Relaxed structures: R-3m NaLuS2(10-14) on Pm-3m SrTiO3(100)

1 cell of NaLuS2(10-14) on 2 of SrTiO3(100), with [1-210] along [010]; the film is strained by +1.0% and −1.4% in the plane and +0.5% along its normal. The learned potential PET-MAD placed the film on the substrate, for up to three pairs of terminations. DFT then relaxed up to 6 Å on each side of the interface, with the rest of the substrate held and the rest of the film rigid, and the same atoms of each slab alone.

The interface (7 Lu, 7 Na, 30 O, 14 S, 10 Sr and 10 Ti atoms), relaxed in r2SCAN+rVV10:
78
Lattice="3.902 0 0 0 7.804 0 0 0 50.4" pbc="T T F"
O 1.948 1.948 6.89
O 1.948 5.85 6.89
Sr 0.004 0.002 7.098
Sr 0.004 3.904 7.098
O 3.901 1.949 8.836
Ti 1.952 1.952 8.79
O 1.95 3.9 8.835
Ti 1.952 5.854 8.79
O 3.901 5.851 8.836
O 1.95 7.802 8.835
Sr 0.002 0.001 10.844
O 1.95 1.949 10.801
Sr 0.002 3.903 10.844
O 1.95 5.851 10.801
O 1.951 0 12.736
O 0 1.951 12.736
Ti 1.951 1.951 12.736
O 1.951 3.902 12.736
O 0 5.853 12.736
Ti 1.951 5.853 12.736
Sr 0 0 14.687
O 1.951 1.951 14.687
Sr 0 3.902 14.687
O 1.951 5.853 14.687
O 1.951 0 16.638
O 0 1.951 16.638
Ti 1.951 1.951 16.638
O 1.951 3.902 16.638
O 0 5.853 16.638
Ti 1.951 5.853 16.638
Sr 0 0 18.589
O 1.951 1.951 18.589
Sr 0 3.902 18.589
O 1.951 5.853 18.589
O 1.955 0.005 20.511
Ti 1.935 1.942 20.53
O 0.005 1.96 20.542
O 0.005 5.846 20.535
Ti 1.936 5.851 20.546
O 1.955 3.9 20.561
O 1.961 1.909 22.492
Sr 3.884 3.907 22.474
O 1.961 5.902 22.478
Sr 3.886 7.783 22.471
O 1.951 3.902 24.316
Ti 1.917 1.964 24.415
O 0.011 6.025 24.442
O 1.969 0.01 24.542
O 0.012 1.786 24.452
Ti 1.923 5.788 24.466
Lu 3.894 7.785 26.136
S 1.958 1.854 26.845
Na 0.002 3.918 26.773
S 1.957 5.961 26.829
S 0.007 7.774 29.202
Lu 1.959 1.716 29.51
S 0.007 3.591 29.608
Na 1.959 5.714 29.567
S 1.96 1.749 32.156
Lu 0.008 3.598 32.259
Na 0.008 7.497 32.26
S 1.959 5.445 32.364
S 0.009 3.609 34.933
Na 1.959 1.554 35.037
Lu 1.959 5.458 35.037
S 0.007 7.305 35.141
S 1.96 5.469 37.711
Na 0.008 3.413 37.815
Lu 0.008 7.318 37.814
S 1.959 1.361 37.918
S 0.009 7.331 40.497
Lu 1.959 1.345 40.605
S 0.008 3.215 40.62
Na 1.958 5.289 40.622
Lu 0.008 3.343 43.188
S 1.962 1.466 43.276
Na 0.01 7.12 43.392
S 1.96 5.046 43.52

The strained slab of R-3m NaLuS2(10-14) alone (7 Lu, 7 Na and 14 S atoms), relaxed in r2SCAN+rVV10:
28
Lattice="3.902 0 0 0 7.804 0 0 0 30.24" pbc="T T F"
S 1.957 5.87 6.645
Na 0.006 3.788 6.752
S 1.957 1.629 6.879
Lu 0.005 7.572 6.976
Na 1.956 5.613 9.534
S 0.005 7.698 9.537
Lu 1.956 1.752 9.554
S 0.005 3.56 9.662
S 1.956 1.739 12.238
Lu 0.004 3.588 12.341
Na 0.004 7.488 12.342
S 1.955 5.435 12.446
S 0.005 3.599 15.015
Na 1.956 1.544 15.119
Lu 1.955 5.448 15.119
S 0.004 7.295 15.223
S 1.956 5.459 17.793
Na 0.004 3.404 17.896
Lu 0.004 7.308 17.896
S 1.955 1.351 18
S 0.005 7.321 20.579
Lu 1.955 1.335 20.687
S 0.004 3.206 20.702
Na 1.955 5.279 20.704
Lu 0.004 3.333 23.269
S 1.958 1.456 23.358
Na 0.006 7.11 23.474
S 1.956 5.036 23.602

The interface (7 Lu, 7 Na, 30 O, 14 S, 10 Sr and 10 Ti atoms), relaxed in r2SCAN+rVV10:
78
Lattice="3.902 0 0 0 7.804 0 0 0 50.4" pbc="T T F"
O 1.989 0.035 6.766
O 0.046 1.979 6.772
O 1.989 3.937 6.766
O 0.046 5.881 6.772
Ti 1.89 1.905 6.86
Ti 1.89 5.806 6.86
Sr 3.867 3.886 8.6
Sr 3.867 7.787 8.6
O 1.97 1.957 8.7
O 1.97 5.859 8.7
O 1.979 0.001 10.651
Ti 1.908 1.948 10.668
O 0.022 1.952 10.651
O 1.979 3.902 10.651
Ti 1.908 5.85 10.668
O 0.022 5.854 10.651
Sr 0 0 12.59
O 1.951 1.951 12.59
Sr 0 3.902 12.59
O 1.951 5.853 12.59
O 1.951 0 14.541
O 0 1.951 14.541
Ti 1.951 1.951 14.541
O 1.951 3.902 14.541
O 0 5.853 14.541
Ti 1.951 5.853 14.541
Sr 0 0 16.492
O 1.951 1.951 16.492
Sr 0 3.902 16.492
O 1.951 5.853 16.492
O 1.951 0 18.443
O 0 1.951 18.443
Ti 1.951 1.951 18.443
O 1.951 3.902 18.443
O 0 5.853 18.443
Ti 1.951 5.853 18.443
O 1.952 1.951 20.416
Sr 0.001 3.927 20.354
O 1.952 5.856 20.361
Sr 0.001 7.777 20.353
O 1.952 0.021 22.337
O 1.952 3.883 22.329
O 0.001 5.849 22.274
O 0.001 1.954 22.394
Ti 1.95 1.953 22.362
Ti 1.95 5.849 22.386
Sr 3.901 3.931 24.089
Sr 0 7.769 24.071
O 1.953 5.844 24.238
O 1.953 1.971 24.461
Lu 1.954 1.912 26.688
Na 1.953 5.893 26.819
S 0.003 0.134 26.867
S 0.003 3.792 26.918
S 1.955 2.008 29.453
Lu 0.004 3.799 29.616
Na 0.004 7.741 29.637
S 1.956 5.642 29.702
S 0.006 3.819 32.269
Na 1.956 1.764 32.373
Lu 1.956 5.668 32.373
S 0.005 7.515 32.477
S 1.957 5.679 35.046
Lu 0.005 7.528 35.15
Na 0.005 3.624 35.15
S 1.956 1.571 35.254
S 0.006 7.539 37.824
Lu 1.956 1.584 37.927
Na 1.956 5.484 37.928
S 0.005 3.431 38.031
S 1.957 1.597 40.611
Lu 0.005 3.415 40.718
S 1.956 5.286 40.733
Na 0.005 7.359 40.735
Lu 1.956 5.413 43.301
S 0.008 3.537 43.389
Na 1.958 1.386 43.505
S 0.006 7.116 43.633
